Relaxed structures: amorphous SiO2/HfO2 with an oxide layer of 75% Nb and 25% U

Each slab has the added oxide between SiO2 below and HfO2 above. Learned potentials melted, quenched and relaxed it. DFT then relaxed only its middle, for up to 12 steps.

A slab (Hf24Nb6O117Si24U2), relaxed in r2SCAN:
173
Lattice="10.5 0 0 0 10.5 0 0 0 30" pbc="T T F"
O 2.17 0.05 5.306
O 4.675 0.869 5.331
O 9.89 1.242 5.265
O 7.197 1.579 5.508
O 4.207 8.718 5.667
O 5.341 3.475 5.786
Si 3.661 10.243 5.936
Si 0.76 0.581 5.958
O 4.379 6.017 6.045
Si 5.706 1.906 6.051
O 2.787 3.875 6.147
Si 8.631 1.666 6.258
Si 4.265 4.461 6.5
Si 4.683 7.5 6.658
O 0.191 9.733 6.665
O 8.65 3.185 6.847
O 0.354 4.46 6.816
O 1.183 1.843 6.884
O 6.298 7.531 6.919
Si 1.56 3.396 7.095
O 8.454 5.859 7.222
O 8.646 0.603 7.501
Si 9.352 4.511 7.451
O 3.704 10.429 7.561
O 5.608 1.663 7.668
Si 7.62 7.162 7.806
O 8.622 8.437 7.803
Si 9.533 9.768 7.808
O 3.813 7.754 8.014
O 4.452 4.374 8.124
Si 4.726 0.668 8.591
O 2.054 3.38 8.64
O 9.582 4.357 9.047
Si 3.162 4.433 9.169
O 2.453 5.906 9.217
O 7.011 6.912 9.284
O 10.325 9.787 9.264
Si 3.192 7.331 9.391
O 5.698 10.189 9.443
O 3.72 1.333 9.687
O 2.214 8.568 9.692
Si 0.908 9.223 10.333
O 4.435 7.194 10.386
O 3.605 4.104 10.641
Si 6.044 7.094 10.574
Si 9.528 4.214 10.685
O 1.574 0.162 11.066
Si 3.179 0.744 11.094
O 7.963 3.848 11.051
Si 5.696 9.916 11.064
O 0.036 3.088 11.279
O 9.879 5.676 11.347
O 0.349 8.129 11.34
O 6.399 8.492 11.322
O 6.228 5.805 11.456
O 4.117 10.012 11.524
O 6.433 0.569 11.87
O 8.976 1.009 12.038
Si 6.786 4.411 12.008
O 3.118 2.008 12.113
Si 3.873 3.511 12.101
O 5.485 3.429 12.187
Si 10.484 6.837 12.308
Hf 0.327 1.421 12.402
Si 7.639 0.868 12.912
O 1.294 6.268 13.099
O 3.206 4.441 13.213
O 7.407 4.847 13.434
O 9.428 7.471 13.351
O 0.026 10.04 13.465
O 7.389 2.256 13.66
O 7.732 10.104 13.981
O 0.955 2.122 14.08
Si 2.267 5.441 14.12
Nb 9.432 9.039 14.524
Nb 7.411 3.731 14.94
O 3.196 6.417 15.014
O 1.426 4.434 15.105
Si 1.594 2.825 15.387
O 4.712 10.373 15.459
O 9.171 3.218 15.608
O 5.725 3.595 15.552
O 3.161 2.466 15.718
O 7.779 8.335 15.768
O 10.234 7.765 15.895
O 7.535 1.24 15.998
O 7.957 5.445 15.964
O 2.011 9.983 16.04
Hf 6.491 9.955 15.99
O 9.816 10.275 16.071
O 0.889 2.179 16.726
Nb 3.915 6.87 16.806
O 5.248 8.235 16.793
Hf 3.419 0.576 16.855
U 9.222 1.681 16.916
O 5.064 5.407 16.893
Nb 8.591 6.899 16.855
O 5.238 1.723 17.117
Nb 4.401 3.575 17.129
Hf 0.844 9.005 17.281
O 2.159 7.497 17.401
O 2.783 4.766 17.515
O 9.832 6.037 18.117
O 6.916 10.137 18.055
O 7.752 2.549 18.237
O 3.099 2.218 18.322
O 7.432 7.042 18.38
O 9.638 8.538 18.503
O 9.872 0.639 18.578
O 10.224 3.304 18.581
Hf 1.08 5.048 18.595
O 1.952 10.396 18.604
O 4.515 10.225 18.747
O 4.433 7.068 18.793
Hf 6.059 1.448 18.948
O 5.189 3.47 18.877
Hf 5.952 8.463 18.957
Hf 1.189 1.809 19.121
O 1.79 3.687 19.913
O 1.61 6.367 19.863
Hf 9.116 7.111 19.948
U 8.737 3.28 20.208
O 7.371 4.469 20.176
Hf 8.897 10.134 20.202
Hf 3.693 3.249 20.337
O 7.568 8.624 20.295
Nb 3.31 10.23 20.35
O 7.603 1.261 20.355
Hf 3.365 6.92 20.449
O 9.851 5.152 20.642
O 2.361 1.354 20.734
O 4.898 1.537 20.706
O 2.342 8.762 20.662
O 10.156 1.745 20.761
O 4.32 5.113 20.832
O 4.867 8.661 20.767
O 10.102 8.625 20.883
O 8.907 10.35 22.45
O 3.666 3.346 22.455
O 8.917 3.339 22.451
O 8.91 6.849 22.452
O 3.659 6.855 22.459
O 3.657 10.353 22.456
O 0.944 3.347 22.644
O 6.193 3.348 22.643
O 0.937 6.849 22.651
O 6.185 6.85 22.653
O 6.184 10.349 22.652
O 0.935 10.35 22.65
Hf 5.072 1.6 22.939
Hf 10.322 1.599 22.936
Hf 5.077 5.097 22.94
Hf 10.328 5.095 22.934
Hf 5.07 8.601 22.944
Hf 10.322 8.6 22.936
Hf 2.409 3.347 24.038
Hf 7.661 3.344 24.035
Hf 2.408 6.849 24.041
Hf 7.66 6.847 24.037
Hf 7.658 10.348 24.037
Hf 2.405 10.351 24.041
O 3.7 1.6 24.413
O 8.951 1.594 24.41
O 3.704 5.098 24.409
O 8.955 5.094 24.403
O 3.699 8.605 24.416
O 8.951 8.599 24.407
O 1.258 1.603 24.465
O 6.51 1.601 24.465
O 1.264 5.097 24.464
O 6.516 5.096 24.464
O 1.258 8.6 24.464
O 6.511 8.599 24.467

A slab (Hf24Nb6O117Si24U2), relaxed in r2SCAN:
173
Lattice="10.5 0 0 0 10.5 0 0 0 30" pbc="T T F"
O 2.688 8.373 5.256
O 5.634 8.903 5.295
O 8.114 7.74 5.353
O 8.917 5.226 5.588
O 0.233 7.231 5.577
O 9.83 2.774 5.8
O 2.514 5.866 5.925
O 7.098 3.295 6.004
Si 9.237 6.753 6.016
Si 4.132 8.754 5.957
O 1.936 1.716 6.076
Si 1.753 7.309 6.103
Si 7.04 8.724 6.099
O 4.945 4.82 6.246
O 4.581 2.198 6.265
Si 8.638 3.799 6.301
O 7.721 10.191 6.319
Si 0.407 1.832 6.627
O 3.812 10.216 6.565
O 10.269 0.332 6.672
Si 5.612 3.394 6.669
Si 3.354 1.25 6.777
Si 3.883 5.871 6.821
O 4.424 7.41 6.845
Si 8.854 0.055 7.431
O 9.16 6.843 7.638
O 6.888 8.104 7.621
O 1.863 7.658 7.722
O 8.757 3.938 7.928
O 0.353 2.418 8.166
O 3.043 1.366 8.345
O 8.46 1.379 8.281
O 5.71 3.415 8.274
O 3.432 5.638 8.376
Si 8.254 7.881 8.493
O 9.001 9.326 8.476
Si 9.342 2.672 8.759
Si 2.546 6.866 9.001
Si 5.521 2.95 9.792
O 3.587 7.853 9.766
Si 2.983 1.703 9.917
O 6.013 1.385 9.951
O 7.987 7.343 9.973
O 3.942 2.986 10.19
O 1.573 6.399 10.208
O 9.519 2.91 10.329
O 5.674 9.189 10.347
O 1.571 2.068 10.545
O 3.663 0.414 10.633
Si 5.258 0.193 10.768
O 6.226 3.929 10.852
Si 4.759 7.922 10.86
O 5.455 6.479 11.148
Si 0.127 2.109 11.222
O 10.113 0.586 11.33
O 10.188 7.668 11.332
Si 8.6 7.846 11.379
O 8.185 9.397 11.606
Si 0.977 6.769 11.699
O 5.624 0.412 12.347
Nb 5.421 4.936 12.335
O 4.298 8.375 12.34
Si 9.132 10.421 12.41
O 0.805 5.447 12.616
O 8.03 7.018 12.62
O 0.143 2.794 12.658
O 1.896 10.211 12.705
O 1.866 7.578 12.838
O 3.7 5.079 12.887
O 8.276 1.106 13.135
O 5.84 3.178 13.336
O 9.913 9.575 13.546
Nb 6.479 1.496 13.575
O 6.296 5.697 13.826
Si 4.601 8.487 13.905
Si 7.229 7.013 14.016
Hf 2.166 5.88 14.076
Si 0.477 2.694 14.213
O 6.205 8.276 14.192
U 1.354 9.653 14.304
O 3.994 9.899 14.405
O 0.99 1.202 14.606
O 1.617 3.798 14.621
O 3.743 7.39 14.793
O 9.612 3.022 15.083
O 6.038 0.899 15.216
O 8.281 6.906 15.235
O 0.761 7.104 15.238
O 3.578 2.134 16.145
Hf 4.322 0.318 16.202
O 2.972 5.454 16.168
O 10.488 9.513 16.155
Nb 9.845 6.521 16.318
O 2.4 9.802 16.37
Hf 2.379 3.576 16.595
O 0.241 4.94 16.65
Hf 3.933 7.085 16.924
Nb 9.432 3.282 16.964
O 5.643 5.899 17.017
O 5.065 8.87 16.951
O 0.782 2.425 17.08
O 8.3 4.931 17.227
O 8.068 2.08 17.359
O 5.431 0.823 17.847
O 9.811 7.497 17.892
U 0.89 9.401 17.881
O 2.196 7.66 18.053
Nb 6.719 5.379 18.412
O 10.275 0.565 18.492
O 2.679 3.467 18.667
Hf 6.056 8.706 18.716
O 2.375 0.338 18.823
Nb 6.74 1.587 18.889
O 10.137 3.588 18.879
O 7.361 7.114 18.945
O 7.643 10.386 18.915
O 4.48 7.349 18.976
Hf 1.153 2.058 19.173
O 7.286 3.513 19.155
O 5.276 4.823 19.481
O 0.054 9.043 19.84
O 5.124 1.95 20.083
O 0.657 6.549 20.125
Hf 2.587 7.122 20.075
Hf 9.329 7.193 20.215
O 5.349 9.683 20.168
Hf 9.23 0.052 20.321
Hf 3.915 3.653 20.307
Hf 3.74 0.223 20.396
Hf 8.938 3.465 20.419
O 7.84 1.704 20.745
O 10.369 1.844 20.706
O 8.36 5.402 20.716
O 2.617 1.981 20.837
O 2.704 8.961 20.845
O 2.888 5.309 20.865
O 8.222 8.833 20.883
O 3.962 0.126 22.491
O 9.211 0.127 22.49
O 3.957 3.635 22.488
O 9.208 3.628 22.491
O 3.963 7.128 22.488
O 9.212 7.13 22.488
O 1.435 0.129 22.686
O 6.685 0.128 22.682
O 1.432 3.628 22.686
O 6.682 3.629 22.685
O 1.438 7.131 22.68
O 6.687 7.13 22.687
Hf 2.548 1.879 22.975
Hf 7.8 1.879 22.974
Hf 2.551 5.38 22.972
Hf 7.799 5.379 22.974
Hf 2.554 8.88 22.974
Hf 7.804 8.879 22.975
Hf 5.219 0.127 24.072
Hf 10.466 0.127 24.074
Hf 5.212 3.629 24.072
Hf 10.462 3.628 24.074
Hf 5.216 7.129 24.074
Hf 10.469 7.129 24.07
O 3.922 1.885 24.443
O 9.171 1.88 24.447
O 3.919 5.382 24.449
O 9.172 5.382 24.445
O 3.927 8.878 24.448
O 9.178 8.88 24.448
O 1.112 1.878 24.501
O 6.362 1.877 24.497
O 1.113 5.379 24.495
O 6.361 5.378 24.498
O 1.119 8.877 24.497
O 6.368 8.88 24.5

A slab (Hf24Nb6O117Si24U2), relaxed in r2SCAN:
173
Lattice="10.5 0 0 0 10.5 0 0 0 30" pbc="T T F"
O 8.064 9.692 5.154
O 6.904 7.275 5.395
O 8.141 2.042 5.595
O 1.685 6.778 5.665
O 9.667 7.594 5.669
O 1.143 9.414 5.659
O 4.306 6.373 5.791
Si 8.178 8.204 5.859
O 1.596 1.596 5.973
O 2.412 4.269 6.033
Si 8.206 0.493 6.149
Si 0.683 7.931 6.193
O 10.346 3.455 6.347
Si 2.838 5.842 6.318
Si 5.647 7.048 6.447
Si 0.858 0.258 6.541
Si 1.409 3.101 6.606
O 9.749 0.4 6.663
Si 8.802 3.103 6.672
O 8.108 4.556 6.847
O 6.993 0.261 7.243
O 5.395 8.51 7.177
O 7.948 8.412 7.48
O 6.148 6.028 7.595
O 0.767 7.976 7.823
O 2.857 6.079 7.912
Si 6.639 9.309 7.912
O 8.52 2.298 8.068
O 1.36 10.481 8.063
O 1.627 2.932 8.193
Si 7.375 5.182 8.164
Si 0.899 9.18 8.914
O 8.44 6.078 8.979
O 6.852 3.969 9.098
Si 7.913 2.797 9.518
Si 3.06 5.707 9.47
O 6.473 9.352 9.513
Si 2.094 2.932 9.726
O 3.233 4.114 9.782
O 10.093 9.344 9.842
O 4.412 6.438 9.963
O 2.138 9.21 9.99
O 2.55 1.462 10.251
O 6.958 1.717 10.323
O 1.829 6.358 10.306
O 8.986 3.224 10.589
O 0.888 3.394 10.618
Si 8.264 6.28 10.578
O 4.39 10.277 10.683
Si 2.795 10.458 10.799
O 6.768 5.815 10.928
Si 5.728 9.455 10.938
O 8.368 7.83 10.991
Si 5.373 6.486 11.239
O 9.373 5.463 11.34
Si 9.668 8.732 11.287
Si 10.234 4.063 11.528
O 5.512 8.045 11.677
Si 6.521 1.556 11.848
Si 1.325 6.516 11.849
O 0.344 7.819 11.941
O 6.481 10.409 12.088
O 5.236 2.402 12.338
O 9.213 9.867 12.326
O 0.889 5.094 12.405
O 2.364 10.269 12.367
O 4.764 5.634 12.482
O 2.576 7.031 12.832
O 9.99 3.094 12.852
O 7.622 1.829 13.064
O 7.579 6.278 13.468
Si 3.653 6.104 13.596
Si 8.905 2.543 13.825
Nb 4.704 3.442 13.913
Hf 8.133 10.209 13.933
O 3.21 4.62 14.087
Nb 2.419 9.637 14.184
O 6.115 4.25 14.688
O 4.111 9.401 14.694
O 9.288 1.246 14.764
O 4.373 6.859 14.805
O 9.289 8.966 14.899
O 8.579 3.588 15.013
Nb 7.725 5.536 14.991
O 6.667 9.411 15.044
O 4.134 2.249 15.111
O 1.532 8.186 15.089
O 1.911 0.561 15.158
O 9.59 6.079 15.321
Nb 10.306 7.725 15.754
Nb 5.433 8.141 15.759
O 1.298 3.223 16
O 6.787 6.782 16.077
Hf 9.743 2.551 16.617
U 2.539 2.036 16.736
O 3.853 0.889 17.433
O 4.251 4.331 17.381
O 4.771 8.225 17.442
O 0.73 1.308 17.538
O 9.46 4.244 17.514
O 10.038 7.998 17.488
O 8.628 1.546 17.803
O 2.861 2.757 18.971
U 4.34 4.5 19.213
O 5.702 6.299 19.239
O 8.481 6.344 19.249
O 3.247 6.408 19.15
O 8.524 9.628 19.239
Hf 9.781 0.794 19.257
O 5.598 2.618 19.26
O 0.553 6.253 19.285
O 3.291 9.582 19.274
O 0.552 9.658 19.309
Hf 9.742 4.7 19.39
O 5.722 9.728 19.356
Hf 4.426 0.853 19.508
O 0.043 2.77 19.53
Nb 4.445 8.013 19.549
Hf 9.701 7.987 19.561
O 8.131 4.287 20.613
O 8.208 1.157 20.664
Hf 1.635 2.71 20.745
Hf 7.096 6.231 20.718
Hf 7.174 9.765 20.745
Hf 6.92 2.686 20.821
O 2.998 4.464 20.829
Hf 1.853 6.261 20.785
Hf 1.854 9.726 20.788
O 2.969 1.028 20.876
O 3.074 7.956 21.037
O 5.652 7.955 21.146
O 8.191 7.98 21.092
O 0.477 0.921 21.211
O 5.645 4.49 21.163
O 0.501 4.55 21.242
O 0.495 7.957 21.239
O 5.684 0.952 21.251
O 1.593 2.727 22.883
O 6.849 2.724 22.891
O 1.598 6.223 22.883
O 6.849 6.217 22.888
O 1.593 9.72 22.882
O 6.843 9.726 22.89
O 4.319 2.723 23.076
O 9.569 2.727 23.087
O 4.321 6.223 23.084
O 9.57 6.227 23.08
O 4.317 9.726 23.085
O 9.563 9.723 23.074
Hf 0.179 0.973 23.363
Hf 5.434 0.975 23.374
Hf 0.184 4.477 23.368
Hf 5.436 4.472 23.371
Hf 0.183 7.977 23.364
Hf 5.432 7.974 23.371
Hf 2.846 2.723 24.467
Hf 8.097 2.724 24.478
Hf 2.845 6.222 24.471
Hf 8.099 6.223 24.473
Hf 2.843 9.723 24.469
Hf 8.097 9.723 24.471
O 1.546 0.973 24.835
O 1.548 4.479 24.845
O 6.8 4.473 24.849
O 1.55 7.975 24.84
O 6.802 7.973 24.841
O 3.988 0.978 24.895
O 6.8 0.977 24.85
O 9.242 0.969 24.891
O 3.99 4.469 24.89
O 9.243 4.479 24.896
O 3.991 7.973 24.895
O 9.244 7.976 24.892

A slab (Hf24Nb6O117Si24U2), relaxed in r2SCAN:
173
Lattice="10.5 0 0 0 10.5 0 0 0 30" pbc="T T F"
O 3.106 8.949 5.183
O 0.48 10.253 5.212
O 5.95 8.423 5.334
O 4.925 0.256 5.663
O 8.492 9.428 5.771
O 8.967 1.576 5.912
Si 4.584 9.181 5.861
Si 1.683 9.349 5.906
O 7.892 6.78 6.009
Si 9.61 0.079 6.09
Si 7.364 8.308 6.178
O 0.907 7.991 6.299
O 6.48 2.259 6.426
O 8.209 4.13 6.602
O 10.202 5.732 6.722
Si 8.014 2.541 6.834
Si 5.309 1.259 6.867
Si 8.597 5.654 6.953
O 3.987 2.076 7.236
O 2.145 10.183 7.218
Si 0.682 6.831 7.378
O 4.511 8.769 7.455
O 10.131 0.107 7.648
O 2.105 6.207 7.749
O 7.072 8.589 7.761
O 5.833 0.377 8.13
Si 1.116 0.447 8.211
O 1.533 2.036 8.196
O 8.243 2.182 8.406
Si 3.064 2.583 8.434
Si 5.747 9.278 8.4
O 3.358 4.165 8.502
O 8.265 6.064 8.503
O 0.012 7.313 8.782
Si 2.675 5.5 9.069
Si 9.197 6.82 9.567
O 1.554 10.351 9.655
O 3.608 2.032 9.841
Si 8.105 1.459 9.882
O 5.391 8.999 9.944
O 1.435 4.977 10.027
O 7.448 10.462 10.023
O 3.623 6.414 10.052
O 8.809 8.163 10.358
O 9.605 1.196 10.491
O 9.284 5.652 10.669
O 7.23 2.346 10.962
Si 6.378 9.706 11.026
Si 2.071 10.031 11.157
O 2.761 8.583 11.29
Si 3.398 2.207 11.43
Si 3.327 7.081 11.544
Si 1.533 4.731 11.639
O 2.296 3.321 11.843
Si 9.918 0.499 11.94
O 2.967 0.703 11.854
Si 8.509 8.412 11.937
O 5.783 0.359 11.959
O 6.888 8.469 11.963
O 0.721 10.068 12.026
O 4.789 2.709 12.083
Si 6.199 1.923 12.167
O 2.216 6.084 12.205
Si 9.369 5.651 12.262
O 8.81 9.923 12.414
O 0.16 4.704 12.512
O 4.439 7.082 12.728
O 9.293 7.239 12.741
O 9.933 1.719 12.976
O 8.093 5.046 13.038
O 6.821 2.147 13.647
O 5.946 5.723 14.606
Nb 4.323 7.036 14.701
O 3.654 8.779 14.736
Nb 9.947 2.229 14.796
O 1.215 2.712 14.84
O 5.717 0.134 14.917
Si 6.889 1.239 15.017
U 7.865 5.539 15.045
O 8.494 0.736 15.127
O 9.992 5.919 15.1
O 8.801 3.6 15.214
O 2.923 5.977 15.282
O 7.792 7.673 15.476
Nb 3.941 10.478 15.757
O 3.707 1.875 15.863
O 1.36 7.948 16.002
Nb 1.034 6.083 16.113
O 2.003 0.107 16.411
O 5.283 7.466 16.38
O 6.873 1.903 16.495
O 10.322 1.704 16.697
Hf 1.927 2.172 16.688
O 1.091 4.26 16.986
O 7.462 5.71 17.013
Nb 6.992 7.775 17.145
O 9.979 9.609 17.091
Hf 8.496 0.969 17.314
O 4.399 9.914 17.367
O 7.314 9.662 17.452
O 0.402 6.567 17.806
U 0.998 8.925 17.822
O 2.595 8.093 18.538
O 2.491 2.826 18.643
O 8.52 2.54 18.664
O 8.299 7.75 18.77
Hf 0.579 4.517 18.971
O 5.774 8.236 19.03
O 2.184 0.076 19.096
O 5.615 3.001 19.052
O 5.619 5.482 19.117
O 8.955 0.079 19.205
O 9.173 5.163 19.23
O 2.34 5.471 19.214
Hf 7.337 4.195 19.341
O 5.8 0.193 19.373
Hf 4.019 9.587 19.374
Hf 3.974 4.2 19.486
Nb 7.364 9.492 19.618
O 0.401 8.04 20.094
O 0.371 2.879 20.163
Hf 2.07 1.569 20.488
Hf 9.181 6.842 20.469
Hf 9.184 1.659 20.551
Hf 5.638 6.874 20.601
Hf 2.104 6.984 20.567
Hf 5.664 1.761 20.654
O 3.861 8.098 20.755
O 3.824 2.854 20.906
O 7.432 2.938 20.909
O 3.891 0.373 21.008
O 7.385 5.64 20.979
O 0.45 5.663 21
O 7.444 8.22 21.02
O 7.449 0.391 21.107
O 0.384 0.551 21.107
O 3.986 5.581 21.081
O 2.158 1.548 22.7
O 5.659 1.548 22.704
O 9.159 1.549 22.703
O 2.16 6.8 22.709
O 5.659 6.796 22.706
O 9.162 6.8 22.706
O 2.162 4.273 22.899
O 5.661 4.269 22.9
O 9.162 4.273 22.904
O 2.162 9.521 22.902
O 5.662 9.52 22.898
O 9.16 9.521 22.9
Hf 0.41 0.136 23.185
Hf 3.913 0.134 23.184
Hf 7.412 0.136 23.187
Hf 0.411 5.388 23.191
Hf 3.912 5.387 23.189
Hf 7.412 5.385 23.188
Hf 2.161 2.798 24.286
Hf 5.66 2.797 24.29
Hf 9.161 2.798 24.289
Hf 5.661 8.049 24.29
Hf 9.16 8.049 24.291
Hf 2.16 8.05 24.294
O 0.411 1.503 24.657
O 3.911 1.502 24.654
O 7.412 1.502 24.661
O 0.414 3.943 24.713
O 3.911 3.944 24.714
O 7.41 3.943 24.715
O 0.41 6.754 24.665
O 3.912 6.753 24.662
O 7.411 6.753 24.66
O 0.41 9.197 24.713
O 3.912 9.195 24.714
O 7.409 9.194 24.715

A slab (Hf24Nb6O117Si24U2), relaxed in r2SCAN:
173
Lattice="10.5 0 0 0 10.5 0 0 0 30" pbc="T T F"
O 5.563 3.87 5.21
O 8.309 4.967 5.224
O 2.836 3.386 5.444
O 0.028 6.51 5.484
O 0.514 9.245 5.6
O 0.252 3.848 5.708
O 1.137 1.319 5.902
Si 7.028 4.199 5.912
Si 9.777 5.136 5.946
O 6.629 0.207 6.104
O 9.182 0.542 6.123
O 7.637 2.713 6.12
Si 4.324 3.213 6.086
O 4.456 1.588 6.215
Si 1.472 2.885 6.181
Si 0.607 7.782 6.314
O 4.326 9.26 6.264
Si 0.201 0.11 6.435
Si 7.81 1.194 6.62
O 2.194 7.564 6.632
Si 5.103 0.162 6.656
O 6.644 5.121 7.207
Si 3.623 8.075 7.203
O 4.559 6.758 7.416
O 4.365 4.037 7.509
O 9.522 5.233 7.533
O 10.154 7.907 7.637
O 1.792 2.909 7.772
Si 5.218 5.362 7.975
O 0.399 10.289 8.056
O 7.838 1.337 8.222
O 5.194 0.178 8.264
O 3.38 8.829 8.628
Si 10.381 8.952 8.869
O 2.884 0.803 9.009
Si 9.346 5.007 9.101
Si 2.31 2.284 9.195
O 8.272 3.821 9.304
Si 4.008 10.19 9.253
Si 7.559 2.38 9.415
O 5.981 2.664 9.57
O 5.226 5.218 9.577
O 9.065 9.616 9.65
O 0.27 4.536 9.752
O 3.452 3.204 9.882
O 8.944 6.376 9.907
O 0.511 8.04 10.071
Si 4.935 3.719 10.184
O 1.171 2.043 10.311
O 8.138 1.576 10.658
O 4.498 9.973 10.775
Si 8.721 0.092 10.92
Si 9.944 7.15 10.978
Si 0.546 4.505 11.354
O 10.117 0.462 11.711
O 2.128 4.496 11.749
Si 0.574 1.763 11.793
O 5.241 3.856 11.768
O 0.072 5.958 11.876
O 7.62 9.958 11.933
O 10.343 3.215 12.068
O 9.279 8.087 12.083
O 2.604 8.954 12.64
Nb 4.226 9.457 12.639
O 1.68 1.502 12.973
Si 5.133 3.849 13.348
Si 2.487 4.76 13.296
Nb 8.464 9.109 13.497
O 3.242 6.144 13.553
O 5.082 7.952 13.575
O 3.562 3.559 13.749
O 4.23 0.454 13.797
O 5.589 5.295 14.025
O 6.149 2.876 14.136
O 1.133 4.722 14.148
O 9.849 10.071 14.311
Si 4.581 6.623 14.357
O 6.946 10.009 14.497
O 8.285 7.664 14.587
Nb 2.612 1.314 14.662
O 1.754 10.29 15.343
O 9.041 3.36 15.538
O 1.638 2.546 15.588
Si 0.187 9.95 15.717
U 6.944 3.99 15.773
O 4.385 6.719 15.941
Nb 0.749 4.425 15.981
O 4.129 1.646 16.117
O 7.306 5.815 16.114
U 6.081 0.007 16.263
O 7.285 1.498 16.397
O 10.401 8.543 16.383
O 10.141 5.793 16.537
O 10.14 0.682 16.645
Hf 8.806 7.351 16.564
O 4.542 9.452 16.619
O 4.975 4.121 16.822
O 2.266 4.986 16.797
O 7.361 8.904 16.919
Nb 9.231 2.193 17.206
O 7.692 3.707 17.579
O 0.191 3.364 17.655
Hf 4.119 5.886 17.776
Nb 4.001 2.512 17.878
O 3.446 0.876 18.543
O 8.401 7.056 18.536
O 5.988 10.362 18.598
O 5.091 7.577 18.723
O 5.621 2.401 18.813
Hf 4.006 9.399 18.793
O 2.624 3.355 18.945
O 9.17 9.603 18.908
O 8.705 1.858 18.952
O 2.236 8.701 18.968
O 2.528 6.062 19.089
Hf 7.398 8.88 19.065
Hf 0.911 4.767 19.162
O 5.362 5.044 19.258
O 9.255 4.599 19.492
Hf 7.325 3.581 19.588
O 0.705 1.271 20.042
O 0.338 6.499 20.259
Hf 9.567 0.263 20.392
Hf 8.857 6.292 20.426
Hf 5.687 0.999 20.532
Hf 5.541 6.515 20.599
Hf 1.933 7.683 20.574
O 7.236 7.58 20.687
O 4.294 9.872 20.737
Hf 2.186 2.255 20.777
O 7.439 10.105 20.837
O 0.973 3.928 20.918
O 7.171 2.272 20.976
O 7.297 5.016 21.005
O 0.422 9.296 21.05
O 4.123 2.207 21.058
O 3.816 7.224 21.132
O 2.201 0.533 22.591
O 5.706 0.531 22.59
O 9.204 0.535 22.591
O 2.21 5.784 22.604
O 5.709 5.783 22.604
O 9.211 5.788 22.61
O 2.205 3.257 22.796
O 5.708 3.256 22.793
O 9.207 3.26 22.799
O 2.209 8.504 22.788
O 5.707 8.502 22.789
O 9.208 8.507 22.797
Hf 0.458 4.375 23.092
Hf 3.957 4.372 23.084
Hf 7.457 4.374 23.09
Hf 0.459 9.622 23.073
Hf 3.958 9.62 23.07
Hf 7.456 9.62 23.075
Hf 2.204 1.782 24.179
Hf 5.705 1.782 24.177
Hf 9.204 1.782 24.18
Hf 2.211 7.037 24.186
Hf 5.708 7.036 24.187
Hf 9.21 7.039 24.193
O 0.453 0.487 24.548
O 3.956 0.489 24.542
O 7.454 0.487 24.547
O 0.455 2.929 24.613
O 3.955 2.93 24.608
O 7.454 2.929 24.612
O 0.465 5.741 24.567
O 3.961 5.74 24.559
O 7.458 5.741 24.564
O 0.462 8.185 24.606
O 3.959 8.185 24.607
O 7.456 8.184 24.608
